Relaxed structures: Fm-3m VN(100) on P-3m1 PtTe2(0001)

5 cells of VN(100) on 3 of PtTe2(0001), with [001] along [11-20]; the film is strained by +2.5% and −1.4% in the plane and +0.0% along its normal. The learned potential PET-MAD placed the film on the substrate, for up to three pairs of terminations. DFT then relaxed up to 6 Å on each side of the interface, with the rest of the substrate held and the rest of the film rigid, and the same atoms of each slab alone.

The strained slab of Fm-3m VN(100) alone (30 N and 30 V atoms), relaxed in r2SCAN+rVV10:
60
Lattice="4.0424 0 0 -2.0212 10.5025 0 0 0 24" pbc="T T F"
N 2.006 1.42 6.79
N -0.018 7.871 6.753
N 2.004 9.949 6.774
N -0.016 3.587 6.893
N 2.005 5.732 6.909
V -0.016 1.521 7.081
V 2.007 3.398 7.1
V -0.017 5.93 7.095
V 2.004 7.953 7.099
V -0.017 9.872 7.055
V 2.01 1.609 8.895
V 2.006 5.789 8.912
V -0.02 7.689 8.893
V 2.006 9.734 8.856
N -0.014 1.363 8.958
V -0.023 3.431 8.955
N 2.001 3.655 9.023
N -0.015 5.608 8.991
N 2.002 7.77 9.047
N -0.016 9.888 8.955
V -0.01 1.483 11.042
N 2.006 1.537 10.976
N -0.021 3.571 11.017
N 2.005 5.771 11.008
N -0.021 7.785 10.997
N 1.999 9.928 10.966
V 2.002 3.764 11.124
V -0.013 5.702 11.078
V -0.026 10.025 11.12
V 2.008 7.971 11.151
N -0.019 1.287 13.039
V 2.002 1.287 13.039
V -0.019 3.387 13.039
N 2.002 3.387 13.039
N -0.019 5.488 13.039
V 2.002 5.488 13.039
V -0.019 7.588 13.039
N 2.002 7.588 13.039
N -0.019 9.689 13.039
V 2.002 9.689 13.039
N 2.006 1.29 15.068
N -0.015 3.391 15.068
N 2.006 5.491 15.068
N -0.015 7.592 15.068
N 2.006 9.692 15.068
V -0.017 1.29 15.17
V 2.004 3.39 15.17
V -0.017 5.491 15.17
V 2.004 7.591 15.17
V -0.017 9.692 15.17
V 2.002 1.283 16.972
V -0.019 3.384 16.972
V 2.002 5.484 16.972
V -0.019 7.585 16.972
V 2.002 9.685 16.972
N -0.015 1.287 17.214
N 2.006 3.388 17.214
N -0.015 5.488 17.214
N 2.006 7.589 17.214
N -0.015 9.689 17.214
